Relaxed surfaces of Fe2Co13 (P-1)

Miller indices refer to the conventional cell with roughly a = 4.3 Å, b = 5.6 Å, c = 7.5 Å, alpha = 102.9°, beta = 106.5°, gamma = 97.7°. A slab's termination, or an adsorbate's site, needn't be the most stable one. Unless it was free, the lattice is the bulk crystal's, which may come from another functional.

A (-113) slab (65 Co and 10 Fe atoms, net moment 137.5 μB), relaxed in RPBE:
75
Lattice="6.6784 0 0 -2.3902 12.3946 0 0 0 22.4221" pbc="T T F"
Fe 2.827 0.575 7.09
Co 4.776 2.233 7.146
Co 2.402 3.07 7.149
Co 0.011 3.871 7.128
Co 4.301 4.707 7.124
Co 1.914 5.522 7.137
Co -0.47 6.341 7.143
Co 3.819 7.171 7.134
Co 1.43 8 7.132
Co -0.952 8.821 7.138
Co 3.344 9.627 7.145
Co 0.949 10.467 7.145
Co -1.438 11.28 7.15
Fe 2.87 12.113 7.062
Co 0.459 1.403 7.154
Co 5.706 1.077 9.148
Fe 5.222 3.613 9.145
Co 2.855 4.442 9.127
Co 0.495 5.265 9.126
Co 4.791 6.104 9.121
Co 2.393 6.914 9.105
Co 0.003 7.734 9.114
Co 4.304 8.54 9.129
Co 1.907 9.364 9.136
Co -0.481 10.19 9.136
Co 3.812 11.005 9.14
Co 1.425 11.836 9.148
Co 1.419 0.249 9.159
Co 3.341 1.914 9.16
Fe 0.977 2.744 9.151
Co 0 0 11.211
Co 4.282 0.825 11.212
Co 1.908 1.635 11.228
Co 6.194 2.462 11.228
Co 3.794 3.276 11.216
Co 1.41 4.109 11.22
Co 5.722 4.936 11.222
Fe 3.36 5.769 11.208
Fe 0.928 6.626 11.214
Co -1.434 7.458 11.2
Co 2.878 8.286 11.202
Co 0.494 9.119 11.206
Co -1.905 9.933 11.194
Co 2.381 10.76 11.194
Co 0.006 11.569 11.21
Co 2.863 0.559 13.274
Co 0.476 1.389 13.282
Co 4.769 2.204 13.286
Co 2.381 3.031 13.286
Co -0.016 3.855 13.293
Co 4.285 4.661 13.308
Co 1.895 5.48 13.317
Co -0.503 6.291 13.301
Co 3.793 7.129 13.296
Co 1.433 7.953 13.295
Fe -0.934 8.782 13.277
Fe 3.312 9.65 13.271
Co 0.947 10.481 13.262
Co -1.418 11.318 13.274
Co 2.869 12.146 13.263
Co 5.726 1.114 15.272
Co 3.339 1.928 15.277
Co 0.944 2.767 15.277
Co 5.241 3.573 15.285
Co 2.858 4.394 15.29
Co 0.469 5.223 15.288
Co 4.758 6.053 15.279
Co 2.374 6.873 15.285
Co -0.012 7.688 15.298
Co 4.278 8.523 15.294
Co 1.886 9.324 15.273
Co -0.488 10.161 15.276
Co 3.83 10.991 15.268
Fe 1.461 11.82 15.332
Fe 1.418 0.282 15.36

A (-113) slab with H added as an adsorbate (65 Co, 10 Fe and 1 H atoms, net moment 137.3 μB), relaxed in RPBE with the first 45 atoms held:
76
Lattice="6.6784 0 0 -2.3902 12.3946 0 0 0 22.4221" pbc="T T F"
Fe 2.827 0.575 5.84
Fe 2.87 12.113 5.812
Co 0.459 1.403 5.904
Co 4.776 2.233 5.896
Co 2.402 3.07 5.899
Co 0.011 3.871 5.878
Co 4.301 4.707 5.874
Co 1.914 5.522 5.887
Co -0.47 6.341 5.893
Co 3.819 7.171 5.884
Co 1.43 8 5.882
Co -0.952 8.821 5.888
Co 3.344 9.627 5.895
Co 0.949 10.467 5.895
Co -1.438 11.28 5.9
Co 1.419 0.249 7.909
Co 5.706 1.077 7.898
Co 3.341 1.914 7.91
Fe 0.977 2.744 7.901
Fe 5.222 3.613 7.895
Co 2.855 4.442 7.877
Co 0.495 5.265 7.876
Co 4.791 6.104 7.871
Co 2.393 6.914 7.855
Co 0.003 7.734 7.864
Co 4.304 8.54 7.879
Co 1.907 9.364 7.886
Co -0.481 10.19 7.886
Co 3.812 11.005 7.89
Co 1.425 11.836 7.898
Co -1.434 7.458 9.95
Co -1.905 9.933 9.944
Co 2.381 10.76 9.944
Co 0 0 9.961
Co 4.282 0.825 9.962
Co 1.908 1.635 9.978
Co 6.194 2.462 9.978
Co 3.794 3.276 9.966
Co 1.41 4.109 9.97
Co 5.722 4.936 9.972
Fe 3.36 5.769 9.958
Fe 0.928 6.626 9.964
Co 2.878 8.286 9.952
Co 0.494 9.119 9.956
Co 0.006 11.569 9.96
Co 2.865 0.562 12.019
Co 0.481 1.381 12.046
Co 4.773 2.203 12.036
Co 2.382 3.031 12.037
Co -0.012 3.854 12.044
Co 3.799 7.131 12.045
Co 1.437 7.953 12.042
Fe -0.926 8.794 12.044
Fe 3.316 9.65 12.017
Co 0.947 10.481 12.016
Co -1.417 11.316 12.029
Co 2.861 12.143 12.029
Co 4.289 4.661 12.061
Co 1.898 5.481 12.066
Co -0.5 6.293 12.051
Co 5.725 1.116 14.022
Co 3.345 1.943 14.021
Co 0.949 2.767 14.027
Co 5.248 3.575 14.035
Co 2.862 4.398 14.04
Co 0.474 5.224 14.037
Co 4.763 6.059 14.029
Co 2.374 6.872 14.031
Co -0.006 7.691 14.045
Co 4.284 8.527 14.038
Co 1.898 9.317 14.014
Co 3.816 10.994 14.012
Fe 1.412 0.292 14.12
Co -0.49 10.152 14.075
Fe 1.463 11.829 14.094
H -0.018 11.484 15.063

A (-113) slab with H added as an adsorbate (65 Co, 10 Fe and 1 H atoms, net moment 137.4 μB), relaxed in RPBE with the first 45 atoms held:
76
Lattice="6.6784 0 0 -2.3902 12.3946 0 0 0 22.4221" pbc="T T F"
Fe 2.827 0.575 5.84
Fe 2.87 12.113 5.812
Co 0.459 1.403 5.904
Co 4.776 2.233 5.896
Co 2.402 3.07 5.899
Co 0.011 3.871 5.878
Co 4.301 4.707 5.874
Co 1.914 5.522 5.887
Co -0.47 6.341 5.893
Co 3.819 7.171 5.884
Co 1.43 8 5.882
Co -0.952 8.821 5.888
Co 3.344 9.627 5.895
Co 0.949 10.467 5.895
Co -1.438 11.28 5.9
Co 1.419 0.249 7.909
Co 5.706 1.077 7.898
Co 3.341 1.914 7.91
Fe 0.977 2.744 7.901
Fe 5.222 3.613 7.895
Co 2.855 4.442 7.877
Co 0.495 5.265 7.876
Co 4.791 6.104 7.871
Co 2.393 6.914 7.855
Co 0.003 7.734 7.864
Co 4.304 8.54 7.879
Co 1.907 9.364 7.886
Co -0.481 10.19 7.886
Co 3.812 11.005 7.89
Co 1.425 11.836 7.898
Co -1.434 7.458 9.95
Co -1.905 9.933 9.944
Co 2.381 10.76 9.944
Co 0 0 9.961
Co 4.282 0.825 9.962
Co 1.908 1.635 9.978
Co 6.194 2.462 9.978
Co 3.794 3.276 9.966
Co 1.41 4.109 9.97
Co 5.722 4.936 9.972
Fe 3.36 5.769 9.958
Fe 0.928 6.626 9.964
Co 2.878 8.286 9.952
Co 0.494 9.119 9.956
Co 0.006 11.569 9.96
Co 2.867 0.564 12.007
Co 0.477 1.385 12.037
Co 4.766 2.2 12.049
Co -0.012 3.852 12.041
Co 3.795 7.129 12.046
Co 1.434 7.953 12.045
Fe -0.932 8.784 12.027
Fe 3.313 9.652 12.024
Co 0.949 10.485 12.017
Co -1.417 11.322 12.03
Co 2.867 12.144 12.02
Co 2.386 3.024 12.05
Co 4.288 4.66 12.056
Co 1.897 5.48 12.064
Co -0.501 6.289 12.051
Co 5.751 1.11 14.021
Co 0.935 2.78 14.027
Co 5.237 3.574 14.029
Co 2.862 4.393 14.037
Co 0.474 5.227 14.036
Co 4.759 6.053 14.027
Co 2.373 6.874 14.033
Co -0.011 7.685 14.045
Co 4.275 8.522 14.043
Co 1.885 9.328 14.022
Co -0.494 10.143 14.025
Co 3.829 10.994 14.016
Fe 1.429 0.273 14.11
Co 3.348 1.936 14.066
Fe 1.458 11.817 14.088
H 2.909 0.606 15.1

A (-113) slab with H added as an adsorbate (65 Co, 10 Fe and 1 H atoms, net moment 137.3 μB), relaxed in RPBE with the first 45 atoms held:
76
Lattice="6.6784 0 0 -2.3902 12.3946 0 0 0 22.4221" pbc="T T F"
Fe 2.827 0.575 5.84
Fe 2.87 12.113 5.812
Co 0.459 1.403 5.904
Co 4.776 2.233 5.896
Co 2.402 3.07 5.899
Co 0.011 3.871 5.878
Co 4.301 4.707 5.874
Co 1.914 5.522 5.887
Co -0.47 6.341 5.893
Co 3.819 7.171 5.884
Co 1.43 8 5.882
Co -0.952 8.821 5.888
Co 3.344 9.627 5.895
Co 0.949 10.467 5.895
Co -1.438 11.28 5.9
Co 1.419 0.249 7.909
Co 5.706 1.077 7.898
Co 3.341 1.914 7.91
Fe 0.977 2.744 7.901
Fe 5.222 3.613 7.895
Co 2.855 4.442 7.877
Co 0.495 5.265 7.876
Co 4.791 6.104 7.871
Co 2.393 6.914 7.855
Co 0.003 7.734 7.864
Co 4.304 8.54 7.879
Co 1.907 9.364 7.886
Co -0.481 10.19 7.886
Co 3.812 11.005 7.89
Co 1.425 11.836 7.898
Co -1.434 7.458 9.95
Co -1.905 9.933 9.944
Co 2.381 10.76 9.944
Co 0 0 9.961
Co 4.282 0.825 9.962
Co 1.908 1.635 9.978
Co 6.194 2.462 9.978
Co 3.794 3.276 9.966
Co 1.41 4.109 9.97
Co 5.722 4.936 9.972
Fe 3.36 5.769 9.958
Fe 0.928 6.626 9.964
Co 2.878 8.286 9.952
Co 0.494 9.119 9.956
Co 0.006 11.569 9.96
Co 2.867 0.562 12.022
Co 0.476 1.393 12.031
Co 4.765 2.199 12.047
Co 2.382 3.029 12.043
Co 3.799 7.129 12.047
Co 1.437 7.953 12.044
Fe -0.93 8.783 12.03
Fe 3.317 9.652 12.024
Co 0.949 10.48 12.01
Co -1.412 11.327 12.036
Co 2.871 12.145 12.014
Co -0.009 3.848 12.054
Co 4.289 4.66 12.057
Co 1.9 5.48 12.066
Co -0.497 6.288 12.051
Co 5.721 1.107 14.015
Co 5.247 3.571 14.03
Co 2.866 4.409 14.038
Co 0.476 5.225 14.036
Co 4.767 6.053 14.027
Co 2.378 6.877 14.032
Co -0.007 7.688 14.048
Co 4.282 8.523 14.047
Co 1.887 9.321 14.023
Co -0.486 10.159 14.027
Co 3.837 10.989 14.019
Fe 1.416 0.274 14.112
Co 3.347 1.937 14.055
Co 0.947 2.769 14.06
Fe 1.466 11.808 14.071
H 1.944 1.718 15.057

A (-113) slab with Cl added as an adsorbate (1 Cl, 65 Co and 10 Fe atoms, net moment 137.7 μB), relaxed in RPBE with the first 45 atoms held:
76
Lattice="6.6784 0 0 -2.3902 12.3946 0 0 0 22.4221" pbc="T T F"
Fe 2.827 0.575 5.84
Fe 2.87 12.113 5.812
Co 0.459 1.403 5.904
Co 4.776 2.233 5.896
Co 2.402 3.07 5.899
Co 0.011 3.871 5.878
Co 4.301 4.707 5.874
Co 1.914 5.522 5.887
Co -0.47 6.341 5.893
Co 3.819 7.171 5.884
Co 1.43 8 5.882
Co -0.952 8.821 5.888
Co 3.344 9.627 5.895
Co 0.949 10.467 5.895
Co -1.438 11.28 5.9
Co 1.419 0.249 7.909
Co 5.706 1.077 7.898
Co 3.341 1.914 7.91
Fe 0.977 2.744 7.901
Fe 5.222 3.613 7.895
Co 2.855 4.442 7.877
Co 0.495 5.265 7.876
Co 4.791 6.104 7.871
Co 2.393 6.914 7.855
Co 0.003 7.734 7.864
Co 4.304 8.54 7.879
Co 1.907 9.364 7.886
Co -0.481 10.19 7.886
Co 3.812 11.005 7.89
Co 1.425 11.836 7.898
Co -1.434 7.458 9.95
Co -1.905 9.933 9.944
Co 2.381 10.76 9.944
Co 0 0 9.961
Co 4.282 0.825 9.962
Co 1.908 1.635 9.978
Co 6.194 2.462 9.978
Co 3.794 3.276 9.966
Co 1.41 4.109 9.97
Co 5.722 4.936 9.972
Fe 3.36 5.769 9.958
Fe 0.928 6.626 9.964
Co 2.878 8.286 9.952
Co 0.494 9.119 9.956
Co 0.006 11.569 9.96
Co 2.864 0.556 12.049
Co 0.488 1.375 12.047
Co 4.774 2.207 12.019
Co 2.382 3.033 12.024
Co -0.013 3.855 12.035
Co -0.502 6.292 12.045
Co 3.797 7.13 12.038
Co 1.434 7.951 12.031
Fe -0.926 8.798 12.035
Fe 3.316 9.65 11.998
Co 0.941 10.489 12.048
Co 2.854 12.145 12.026
Co 4.288 4.664 12.058
Co 1.896 5.481 12.062
Co -1.405 11.319 12.056
Co 5.723 1.135 14.006
Co 3.351 1.97 13.997
Co 0.952 2.783 14.013
Co 5.252 3.585 14.027
Co 2.862 4.406 14.033
Co 0.475 5.228 14.033
Co 4.764 6.063 14.027
Co 2.378 6.869 14.025
Co 0.001 7.684 14.032
Co 4.286 8.523 14.023
Co 1.915 9.298 13.987
Co 3.806 10.992 13.98
Co -0.495 10.127 14.119
Fe 1.39 0.319 14.191
Fe 1.492 11.838 14.163
Cl 0 11.525 16.016

A (-113) slab with Cl added as an adsorbate (1 Cl, 65 Co and 10 Fe atoms, net moment 137.7 μB), relaxed in RPBE with the first 45 atoms held:
76
Lattice="6.6784 0 0 -2.3902 12.3946 0 0 0 22.4221" pbc="T T F"
Fe 2.827 0.575 5.84
Fe 2.87 12.113 5.812
Co 0.459 1.403 5.904
Co 4.776 2.233 5.896
Co 2.402 3.07 5.899
Co 0.011 3.871 5.878
Co 4.301 4.707 5.874
Co 1.914 5.522 5.887
Co -0.47 6.341 5.893
Co 3.819 7.171 5.884
Co 1.43 8 5.882
Co -0.952 8.821 5.888
Co 3.344 9.627 5.895
Co 0.949 10.467 5.895
Co -1.438 11.28 5.9
Co 1.419 0.249 7.909
Co 5.706 1.077 7.898
Co 3.341 1.914 7.91
Fe 0.977 2.744 7.901
Fe 5.222 3.613 7.895
Co 2.855 4.442 7.877
Co 0.495 5.265 7.876
Co 4.791 6.104 7.871
Co 2.393 6.914 7.855
Co 0.003 7.734 7.864
Co 4.304 8.54 7.879
Co 1.907 9.364 7.886
Co -0.481 10.19 7.886
Co 3.812 11.005 7.89
Co 1.425 11.836 7.898
Co -1.434 7.458 9.95
Co -1.905 9.933 9.944
Co 2.381 10.76 9.944
Co 0 0 9.961
Co 4.282 0.825 9.962
Co 1.908 1.635 9.978
Co 6.194 2.462 9.978
Co 3.794 3.276 9.966
Co 1.41 4.109 9.97
Co 5.722 4.936 9.972
Fe 3.36 5.769 9.958
Fe 0.928 6.626 9.964
Co 2.878 8.286 9.952
Co 0.494 9.119 9.956
Co 0.006 11.569 9.96
Co 2.874 0.553 12.03
Co 0.477 1.394 12.015
Co 4.767 2.205 12.026
Co 2.381 3.031 12.032
Co -0.014 3.855 12.043
Co -0.502 6.287 12.043
Co 3.792 7.126 12.034
Fe -0.933 8.775 12
Co 0.954 10.483 12.036
Co -1.425 11.317 12.02
Co 2.872 12.141 12.045
Co 4.286 4.659 12.053
Co 1.894 5.48 12.061
Co 1.437 7.965 12.051
Fe 3.311 9.657 12.067
Co 5.733 1.16 14
Co 3.341 1.947 14.022
Co 0.951 2.782 14.023
Co 5.24 3.585 14.03
Co 2.861 4.399 14.036
Co 0.471 5.23 14.036
Co 4.759 6.044 14.019
Co 2.379 6.867 14.023
Co -0.01 7.682 14.025
Co 4.301 8.488 14.02
Co -0.522 10.154 13.983
Fe 1.408 0.302 14.078
Co 1.87 9.303 14.103
Co 3.848 11.008 14.094
Fe 1.435 11.859 14.156
Cl 2.428 10.668 15.973

A (-113) slab (65 Co and 10 Fe atoms, net moment 146.7 μB), relaxed in r2SCAN:
75
Lattice="6.5734 0 0 -2.35 12.2666 0 0 0 22.338" pbc="T T F"
Fe 2.645 0.622 7.075
Co 0.352 1.454 7.142
Co 4.655 2.262 7.106
Co 2.381 3.105 7.106
Co 0.047 3.902 7.094
Co 4.262 4.748 7.114
Fe 2.727 12.015 7.066
Co 1.916 5.537 7.159
Co -0.439 6.328 7.178
Co 3.772 7.148 7.177
Co 1.406 7.961 7.177
Co -0.942 8.759 7.191
Co 3.274 9.552 7.208
Co 0.891 10.392 7.205
Co -1.483 11.183 7.209
Fe 5.202 3.584 9.036
Co 5.642 1.037 9.12
Co 3.335 1.861 9.097
Fe 1.037 2.716 9.056
Co 2.862 4.42 9.081
Co 0.535 5.247 9.11
Co 4.747 6.081 9.12
Co 2.376 6.884 9.111
Co 0.016 7.686 9.134
Co 1.404 0.233 9.165
Co 4.245 8.474 9.164
Co 1.866 9.279 9.177
Co -0.489 10.088 9.184
Co 3.736 10.882 9.185
Co 1.398 11.702 9.168
Co 4.224 0.815 11.15
Co 1.899 1.614 11.144
Co -0.457 2.431 11.126
Co 3.75 3.235 11.119
Co 1.395 4.053 11.143
Co 5.636 4.877 11.148
Co 0 0 11.169
Fe 3.308 5.708 11.156
Fe 0.915 6.559 11.182
Co -1.413 7.389 11.19
Co 2.829 8.213 11.195
Co 0.473 9.032 11.219
Co 4.681 9.836 11.212
Co 2.325 10.653 11.194
Co 0 11.452 11.188
Co 2.826 0.565 13.17
Co 0.488 1.385 13.153
Co 4.713 2.179 13.154
Co 2.357 2.987 13.161
Co -0.022 3.793 13.174
Co 4.208 4.58 13.204
Co 1.847 5.383 13.227
Co -0.523 6.186 13.218
Co 3.688 7.019 13.228
Co 0.888 10.406 13.241
Co -1.419 11.23 13.218
Co 2.819 12.034 13.173
Co 1.362 7.846 13.257
Fe -0.979 8.683 13.302
Fe 3.187 9.55 13.282
Co 5.706 1.083 15.129
Co 3.332 1.874 15.133
Co 0.949 2.715 15.13
Co 5.166 3.507 15.147
Co 2.817 4.305 15.161
Co 0.452 5.119 15.161
Co 4.663 5.939 15.16
Co 2.307 6.73 15.179
Co -0.039 7.518 15.224
Co 4.177 8.364 15.244
Co 1.842 9.162 15.232
Co -0.432 10.005 15.232
Co 3.872 10.813 15.196
Fe 1.497 0.252 15.272
Fe 1.579 11.645 15.263

A (-113) slab with H added as an adsorbate (65 Co, 10 Fe and 1 H atoms, net moment 146.9 μB), relaxed in r2SCAN with the first 45 atoms held:
76
Lattice="6.5734 0 0 -2.35 12.2666 0 0 0 22.338" pbc="T T F"
Fe 2.645 0.622 5.825
Co 0.047 3.902 5.844
Fe 2.727 12.015 5.816
Co 0.352 1.454 5.892
Co 4.655 2.262 5.856
Co 2.381 3.105 5.856
Co 4.262 4.748 5.864
Co 1.916 5.537 5.909
Co -0.439 6.328 5.928
Co 3.772 7.148 5.927
Co 1.406 7.961 5.927
Co -0.942 8.759 5.941
Co 3.274 9.552 5.958
Co 0.891 10.392 5.955
Co -1.483 11.183 5.959
Co 3.335 1.861 7.847
Fe 1.037 2.716 7.806
Fe 5.202 3.584 7.786
Co 2.862 4.42 7.831
Co 1.404 0.233 7.915
Co 5.642 1.037 7.87
Co 0.535 5.247 7.86
Co 4.747 6.081 7.87
Co 2.376 6.884 7.861
Co 0.016 7.686 7.884
Co 4.245 8.474 7.914
Co 1.866 9.279 7.927
Co -0.489 10.088 7.934
Co 3.736 10.882 7.935
Co 1.398 11.702 7.918
Co 0 0 9.919
Co 4.224 0.815 9.9
Co 1.899 1.614 9.894
Co -0.457 2.431 9.876
Co 3.75 3.235 9.869
Co 1.395 4.053 9.893
Co 5.636 4.877 9.898
Fe 3.308 5.708 9.906
Fe 0.915 6.559 9.932
Co -1.413 7.389 9.94
Co 2.829 8.213 9.945
Co 2.325 10.653 9.944
Co 0 11.452 9.938
Co 0.473 9.032 9.969
Co 4.681 9.836 9.962
Co 2.83 0.566 11.905
Co 0.493 1.381 11.906
Co 4.71 2.17 11.922
Co 2.364 2.976 11.929
Co -0.017 3.789 11.918
Co 4.215 4.577 11.947
Co 2.819 12.031 11.931
Co 1.854 5.381 11.971
Co -0.517 6.181 11.967
Co 3.695 7.014 11.975
Co 1.369 7.844 12.003
Fe -0.97 8.676 12.047
Fe 3.199 9.547 12.036
Co 0.896 10.405 11.992
Co -1.414 11.228 11.972
Co 5.727 1.081 13.874
Co 3.341 1.885 13.943
Co 0.94 2.735 13.879
Co 5.169 3.51 13.891
Co 2.824 4.307 13.904
Co 0.464 5.127 13.908
Co 4.669 5.941 13.906
Co 2.315 6.74 13.924
Co 3.843 10.824 13.945
Fe 1.489 0.244 14.018
Co -0.035 7.521 13.969
Co 4.171 8.365 13.989
Co 1.831 9.172 13.973
Co -0.455 9.988 13.969
Fe 1.543 11.656 14.024
H 2.956 0.605 15.024

A (-113) slab with H added as an adsorbate (65 Co, 10 Fe and 1 H atoms, net moment 146.8 μB), relaxed in r2SCAN with the first 45 atoms held:
76
Lattice="6.5734 0 0 -2.35 12.2666 0 0 0 22.338" pbc="T T F"
Fe 2.645 0.622 5.825
Co 0.047 3.902 5.844
Fe 2.727 12.015 5.816
Co 0.352 1.454 5.892
Co 4.655 2.262 5.856
Co 2.381 3.105 5.856
Co 4.262 4.748 5.864
Co 1.916 5.537 5.909
Co -0.439 6.328 5.928
Co 3.772 7.148 5.927
Co 1.406 7.961 5.927
Co -0.942 8.759 5.941
Co 3.274 9.552 5.958
Co 0.891 10.392 5.955
Co -1.483 11.183 5.959
Co 3.335 1.861 7.847
Fe 1.037 2.716 7.806
Fe 5.202 3.584 7.786
Co 2.862 4.42 7.831
Co 1.404 0.233 7.915
Co 5.642 1.037 7.87
Co 0.535 5.247 7.86
Co 4.747 6.081 7.87
Co 2.376 6.884 7.861
Co 0.016 7.686 7.884
Co 4.245 8.474 7.914
Co 1.866 9.279 7.927
Co -0.489 10.088 7.934
Co 3.736 10.882 7.935
Co 1.398 11.702 7.918
Co 0 0 9.919
Co 4.224 0.815 9.9
Co 1.899 1.614 9.894
Co -0.457 2.431 9.876
Co 3.75 3.235 9.869
Co 1.395 4.053 9.893
Co 5.636 4.877 9.898
Fe 3.308 5.708 9.906
Fe 0.915 6.559 9.932
Co -1.413 7.389 9.94
Co 2.829 8.213 9.945
Co 2.325 10.653 9.944
Co 0 11.452 9.938
Co 0.473 9.032 9.969
Co 4.681 9.836 9.962
Co 2.832 0.568 11.913
Co 0.493 1.377 11.917
Co 4.719 2.18 11.903
Co 2.36 2.99 11.911
Co -0.014 3.794 11.921
Co 2.816 12.028 11.938
Co 4.218 4.585 11.955
Co 1.86 5.385 11.975
Co -0.508 6.193 11.97
Co 3.715 7.026 11.98
Co 1.389 7.845 12
Fe 3.22 9.548 12.015
Co 0.906 10.401 11.983
Co -1.404 11.225 11.969
Fe -0.938 8.705 12.07
Co 5.674 1.081 13.88
Co 3.321 1.888 13.876
Co 0.948 2.716 13.881
Co 5.173 3.509 13.894
Co 2.827 4.308 13.909
Co 0.465 5.117 13.909
Co 4.678 5.947 13.911
Co 2.317 6.734 13.925
Co 3.809 10.821 13.94
Fe 1.438 0.265 14.03
Co -0.031 7.529 13.976
Co 4.19 8.376 13.987
Co 1.851 9.151 13.954
Fe 1.525 11.651 14.025
Co -0.465 10.001 14.066
H 0.032 11.322 15.006

A (-113) slab with H added as an adsorbate (65 Co, 10 Fe and 1 H atoms, net moment 146.9 μB), relaxed in r2SCAN with the first 45 atoms held:
76
Lattice="6.5734 0 0 -2.35 12.2666 0 0 0 22.338" pbc="T T F"
Fe 2.645 0.622 5.825
Co 0.047 3.902 5.844
Fe 2.727 12.015 5.816
Co 0.352 1.454 5.892
Co 4.655 2.262 5.856
Co 2.381 3.105 5.856
Co 4.262 4.748 5.864
Co 1.916 5.537 5.909
Co -0.439 6.328 5.928
Co 3.772 7.148 5.927
Co 1.406 7.961 5.927
Co -0.942 8.759 5.941
Co 3.274 9.552 5.958
Co 0.891 10.392 5.955
Co -1.483 11.183 5.959
Co 3.335 1.861 7.847
Fe 1.037 2.716 7.806
Fe 5.202 3.584 7.786
Co 2.862 4.42 7.831
Co 1.404 0.233 7.915
Co 5.642 1.037 7.87
Co 0.535 5.247 7.86
Co 4.747 6.081 7.87
Co 2.376 6.884 7.861
Co 0.016 7.686 7.884
Co 4.245 8.474 7.914
Co 1.866 9.279 7.927
Co -0.489 10.088 7.934
Co 3.736 10.882 7.935
Co 1.398 11.702 7.918
Co 0 0 9.919
Co 4.224 0.815 9.9
Co 1.899 1.614 9.894
Co -0.457 2.431 9.876
Co 3.75 3.235 9.869
Co 1.395 4.053 9.893
Co 5.636 4.877 9.898
Fe 3.308 5.708 9.906
Fe 0.915 6.559 9.932
Co -1.413 7.389 9.94
Co 2.829 8.213 9.945
Co 2.325 10.653 9.944
Co 0 11.452 9.938
Co 0.473 9.032 9.969
Co 4.681 9.836 9.962
Co 2.827 0.564 11.915
Co 0.487 1.384 11.892
Co 4.721 2.173 11.914
Co 2.353 2.983 11.919
Co -0.011 3.786 11.932
Co 4.215 4.577 11.948
Co 2.828 12.039 11.931
Co 1.855 5.382 11.972
Co -0.516 6.183 11.964
Co 3.694 7.015 11.976
Co 1.365 7.843 12.005
Fe 3.192 9.546 12.03
Co 0.892 10.404 11.989
Co -1.413 11.226 11.969
Fe -0.975 8.677 12.05
Co 5.694 1.075 13.924
Co 3.351 1.88 13.87
Co 0.958 2.72 13.925
Co 5.161 3.529 13.896
Co 2.818 4.304 13.904
Co 0.457 5.121 13.903
Co 4.671 5.947 13.906
Co 2.312 6.735 13.925
Co 3.848 10.801 13.939
Fe 1.474 0.254 14.016
Co -0.037 7.525 13.974
Co 4.175 8.365 13.99
Co 1.832 9.161 13.975
Co -0.449 10.007 13.973
Fe 1.552 11.648 13.999
H 0.458 1.428 14.986

A (-113) slab with Cl added as an adsorbate (1 Cl, 65 Co and 10 Fe atoms, net moment 146.9 μB), relaxed in r2SCAN with the first 45 atoms held:
76
Lattice="6.5734 0 0 -2.35 12.2666 0 0 0 22.338" pbc="T T F"
Fe 2.645 0.622 5.825
Co 0.047 3.902 5.844
Fe 2.727 12.015 5.816
Co 0.352 1.454 5.892
Co 4.655 2.262 5.856
Co 2.381 3.105 5.856
Co 4.262 4.748 5.864
Co 1.916 5.537 5.909
Co -0.439 6.328 5.928
Co 3.772 7.148 5.927
Co 1.406 7.961 5.927
Co -0.942 8.759 5.941
Co 3.274 9.552 5.958
Co 0.891 10.392 5.955
Co -1.483 11.183 5.959
Co 3.335 1.861 7.847
Fe 1.037 2.716 7.806
Fe 5.202 3.584 7.786
Co 2.862 4.42 7.831
Co 1.404 0.233 7.915
Co 5.642 1.037 7.87
Co 0.535 5.247 7.86
Co 4.747 6.081 7.87
Co 2.376 6.884 7.861
Co 0.016 7.686 7.884
Co 4.245 8.474 7.914
Co 1.866 9.279 7.927
Co -0.489 10.088 7.934
Co 3.736 10.882 7.935
Co 1.398 11.702 7.918
Co 0 0 9.919
Co 4.224 0.815 9.9
Co 1.899 1.614 9.894
Co -0.457 2.431 9.876
Co 3.75 3.235 9.869
Co 1.395 4.053 9.893
Co 5.636 4.877 9.898
Fe 3.308 5.708 9.906
Fe 0.915 6.559 9.932
Co -1.413 7.389 9.94
Co 2.829 8.213 9.945
Co 2.325 10.653 9.944
Co 0 11.452 9.938
Co 0.473 9.032 9.969
Co 4.681 9.836 9.962
Co 0.5 1.374 11.905
Co 4.71 2.165 11.923
Co 2.37 2.975 11.924
Co -0.014 3.787 11.909
Co 4.218 4.575 11.941
Co 2.819 12.02 11.935
Co 2.832 0.565 11.961
Co 1.853 5.381 11.963
Co -0.516 6.177 11.967
Co 3.694 7.006 11.974
Co 1.365 7.841 11.998
Fe -0.971 8.663 12.029
Fe 3.206 9.532 12.023
Co 0.905 10.405 11.994
Co -1.406 11.227 11.97
Co 5.731 1.082 13.855
Co 0.937 2.75 13.857
Co 5.182 3.525 13.882
Co 2.827 4.333 13.893
Co 0.471 5.135 13.905
Co 4.676 5.944 13.907
Co 2.319 6.743 13.921
Co -0.45 9.966 13.932
Co 3.846 10.803 13.93
Co 3.352 1.946 13.967
Co -0.031 7.518 13.97
Co 4.181 8.354 13.986
Co 1.843 9.154 13.965
Fe 1.447 0.22 14.071
Fe 1.559 11.615 14.081
Cl 2.949 0.589 15.869
